Relaxed surfaces of BaNi3As2 (C2/m)

Miller indices refer to the conventional cell with roughly a = 15.3 Å, b = 3.9 Å, c = 7.9 Å, beta = 112.9°. A slab's termination, or an adsorbate's site, needn't be the most stable one. Unless it was free, the lattice is the bulk crystal's, which may come from another functional.

A (010) slab (16 As, 8 Ba and 24 Ni atoms), relaxed in r2SCAN with the first 24 atoms held:
48
Lattice="7.8909 0 0 -1.9638 13.9966 0 0 0 21.6545" pbc="T T F"
As 6.137 0.399 9.851
Ni 3.416 1.213 9.851
Ni 5.413 2.645 9.851
As 7.03 4.355 9.851
Ba 2.571 5.003 9.851
Ni 5.88 6.357 9.851
Ni 0.047 7.64 9.851
Ba 3.356 8.993 9.851
As -1.103 9.642 9.851
Ni 0.514 11.352 9.851
Ni 2.512 12.783 9.851
As -0.21 13.598 9.851
Ni 4.974 0.641 11.803
Ba 0.392 1.995 11.803
As 3.824 2.643 11.803
Ni 5.441 4.354 11.803
Ni -0.452 5.785 11.803
As 4.717 6.599 11.803
As 1.21 7.397 11.803
Ni 6.379 8.212 11.803
Ni 0.486 9.643 11.803
As 2.103 11.353 11.803
Ba 5.535 12.002 11.803
Ni 0.953 13.355 11.803
Ba -0.179 2.201 7.467
Ba 6.106 11.795 7.467
As 5.055 6.518 7.648
As 0.872 7.479 7.648
As 4.204 2.228 7.838
As 1.723 11.769 7.838
Ni 5.109 0.099 7.889
Ni 0.818 13.897 7.889
Ni -0.59 5.804 8.02
Ni 6.517 8.192 8.02
Ni 5.258 4.322 8.178
Ni 0.669 9.675 8.178
Ni 5.596 2.676 13.477
Ni 0.331 11.32 13.477
Ni 3.554 1.194 13.635
Ni 2.373 12.803 13.635
As 6.65 4.77 13.817
Ni 5.745 6.899 13.765
Ni 0.182 7.098 13.765
As -0.723 9.226 13.817
As 5.799 0.481 14.007
As 0.128 13.516 14.007
Ba 3.142 4.797 14.187
Ba 2.785 9.2 14.187

A (010) slab with CO added as an adsorbate (16 As, 8 Ba, 1 C, 24 Ni and 1 O atoms), relaxed in r2SCAN with the first 24 atoms held:
50
Lattice="7.8909 0 0 -1.9638 13.9966 0 0 0 21.6545" pbc="T T F"
Ba -0.179 2.201 6.217
Ba 6.106 11.795 6.217
As 5.055 6.518 6.398
As 0.872 7.479 6.398
Ni 5.109 0.099 6.639
As 4.204 2.228 6.588
As 1.723 11.769 6.588
Ni 0.818 13.897 6.639
Ni -0.59 5.804 6.77
Ni 6.517 8.192 6.77
Ni 5.258 4.322 6.928
Ni 0.669 9.675 6.928
As 6.137 0.399 8.601
Ni 3.416 1.213 8.601
Ni 5.413 2.645 8.601
As 7.03 4.355 8.601
Ba 2.571 5.003 8.601
Ni 5.88 6.357 8.601
Ni 0.047 7.64 8.601
Ba 3.356 8.993 8.601
As -1.103 9.642 8.601
Ni 0.514 11.352 8.601
Ni 2.512 12.783 8.601
As -0.21 13.598 8.601
Ni 5.425 4.477 10.407
Ni -0.336 5.749 10.387
Ni 6.341 8.195 10.419
Ni 0.538 9.548 10.383
Ni 5.002 0.689 10.509
As 3.798 2.712 10.547
As 2.122 11.336 10.527
Ni 0.917 13.384 10.505
As 4.704 6.657 10.644
As 1.295 7.351 10.682
Ba 0.38 1.977 10.791
Ba 5.482 11.993 10.82
Ni 0.284 11.355 12.051
Ni 5.561 2.778 12.153
Ni 3.534 1.237 12.338
Ni 2.359 12.856 12.31
As 6.741 4.778 12.366
Ni -0.304 7.042 12.365
As -0.859 9.338 12.415
Ni 5.213 7.878 12.614
As 0.123 13.534 12.727
As 5.754 0.567 12.751
Ba 3.064 5.018 12.878
Ba 2.295 9.503 13.285
C 4.349 7.485 14.002
O 3.675 7.068 14.896

A (010) slab with CO added as an adsorbate (16 As, 8 Ba, 1 C, 24 Ni and 1 O atoms), relaxed in r2SCAN with the first 24 atoms held:
50
Lattice="7.8909 0 0 -1.9638 13.9966 0 0 0 21.6545" pbc="T T F"
Ba -0.179 2.201 6.217
Ba 6.106 11.795 6.217
As 5.055 6.518 6.398
As 0.872 7.479 6.398
Ni 5.109 0.099 6.639
As 4.204 2.228 6.588
As 1.723 11.769 6.588
Ni 0.818 13.897 6.639
Ni -0.59 5.804 6.77
Ni 6.517 8.192 6.77
Ni 5.258 4.322 6.928
Ni 0.669 9.675 6.928
As 6.137 0.399 8.601
Ni 3.416 1.213 8.601
Ni 5.413 2.645 8.601
As 7.03 4.355 8.601
Ba 2.571 5.003 8.601
Ni 5.88 6.357 8.601
Ni 0.047 7.64 8.601
Ba 3.356 8.993 8.601
As -1.103 9.642 8.601
Ni 0.514 11.352 8.601
Ni 2.512 12.783 8.601
As -0.21 13.598 8.601
Ni 5.38 4.446 10.355
Ni 6.304 8.268 10.434
Ni 4.998 0.682 10.502
As 3.733 2.693 10.535
Ni -0.44 5.835 10.537
As 1.367 7.25 10.499
Ni 0.544 9.46 10.507
As 2.105 11.297 10.52
Ni 0.925 13.361 10.504
As 4.666 6.666 10.65
Ba 5.537 12.107 10.734
Ba 0.339 2.038 10.83
Ni 5.463 2.71 12.114
Ni 0.344 11.243 12.115
Ni 3.493 1.148 12.304
Ni 2.381 12.788 12.304
As 6.557 4.698 12.443
Ni 6.097 6.936 12.424
As -1.176 9.461 12.419
Ni 0.521 7.863 12.563
As 5.738 0.521 12.74
As 0.144 13.424 12.743
Ba 3.102 4.913 12.943
Ba 3.304 9.344 12.899
C 1.255 7.238 13.952
O 1.815 6.703 14.853

A (010) slab (16 As, 8 Ba and 24 Ni atoms), relaxed in r2SCAN with the first 24 atoms held:
48
Lattice="7.8909 0 0 -1.9638 13.9966 0 0 0 21.6545" pbc="T T F"
Ba -0.179 2.201 6.217
Ba 6.106 11.795 6.217
As 5.055 6.518 6.398
As 0.872 7.479 6.398
Ni 5.109 0.099 6.639
As 4.204 2.228 6.588
As 1.723 11.769 6.588
Ni 0.818 13.897 6.639
Ni -0.59 5.804 6.77
Ni 6.517 8.192 6.77
Ni 5.258 4.322 6.928
Ni 0.669 9.675 6.928
As 6.137 0.399 8.601
Ni 3.416 1.213 8.601
Ni 5.413 2.645 8.601
As 7.03 4.355 8.601
Ba 2.571 5.003 8.601
Ni 5.88 6.357 8.601
Ni 0.047 7.64 8.601
Ba 3.356 8.993 8.601
As -1.103 9.642 8.601
Ni 0.514 11.352 8.601
Ni 2.512 12.783 8.601
As -0.21 13.598 8.601
Ni 5.394 4.491 10.393
Ni -0.38 5.791 10.441
Ni 6.305 8.22 10.436
Ni 0.543 9.512 10.395
Ni 4.997 0.661 10.51
As 3.794 2.695 10.531
As 2.148 11.309 10.529
Ni 0.932 13.342 10.508
As 4.561 6.689 10.6
As 1.377 7.312 10.589
Ba 0.374 2.005 10.817
Ba 5.57 12.002 10.817
Ni 5.541 2.767 12.137
Ni 0.399 11.234 12.137
Ni 3.531 1.199 12.328
Ni 2.403 12.819 12.314
As 6.64 4.837 12.45
As -0.683 9.146 12.446
Ni 0.208 7 12.474
Ni 5.773 6.986 12.461
As 5.768 0.556 12.746
As 0.17 13.451 12.739
Ba 3.194 4.814 12.97
Ba 2.768 9.19 12.953

A (010) slab (16 As, 8 Ba and 24 Ni atoms), relaxed in HSE06+D4 with the first 24 atoms held:
48
Lattice="7.8909 0 0 -1.9638 13.9966 0 0 0 21.6545" pbc="T T F"
Ba -0.179 2.201 6.217
Ba 6.106 11.795 6.217
As 5.055 6.518 6.398
As 0.872 7.479 6.398
Ni 5.109 0.099 6.639
As 4.204 2.228 6.588
As 1.723 11.769 6.588
Ni 0.818 13.897 6.639
Ni -0.59 5.804 6.77
Ni 6.517 8.192 6.77
Ni 5.258 4.322 6.928
Ni 0.669 9.675 6.928
As 6.137 0.399 8.601
Ni 3.416 1.213 8.601
Ni 5.413 2.645 8.601
As 7.03 4.355 8.601
Ba 2.571 5.003 8.601
Ni 5.88 6.357 8.601
Ni 0.047 7.64 8.601
Ba 3.356 8.993 8.601
As -1.103 9.642 8.601
Ni 0.514 11.352 8.601
Ni 2.512 12.783 8.601
As -0.21 13.598 8.601
Ni 5.394 4.479 10.373
Ni -0.301 5.718 10.41
Ni 6.228 8.279 10.41
Ni 0.533 9.518 10.373
Ni 4.977 0.651 10.488
As 3.834 2.673 10.514
As 2.093 11.324 10.514
Ni 0.951 13.345 10.488
As 4.554 6.681 10.576
As 1.373 7.315 10.576
Ba 0.34 2.007 10.751
Ba 5.587 11.989 10.751
Ni 5.568 2.776 12.143
Ni 0.359 11.221 12.143
Ni 3.517 1.213 12.335
Ni 2.41 12.784 12.335
As 6.592 4.885 12.369
Ni 0.186 6.981 12.437
Ni 5.741 7.016 12.437
As -0.664 9.112 12.369
As 5.714 0.557 12.691
As 0.213 13.439 12.691
Ba 3.152 4.822 12.843
Ba 2.776 9.175 12.843
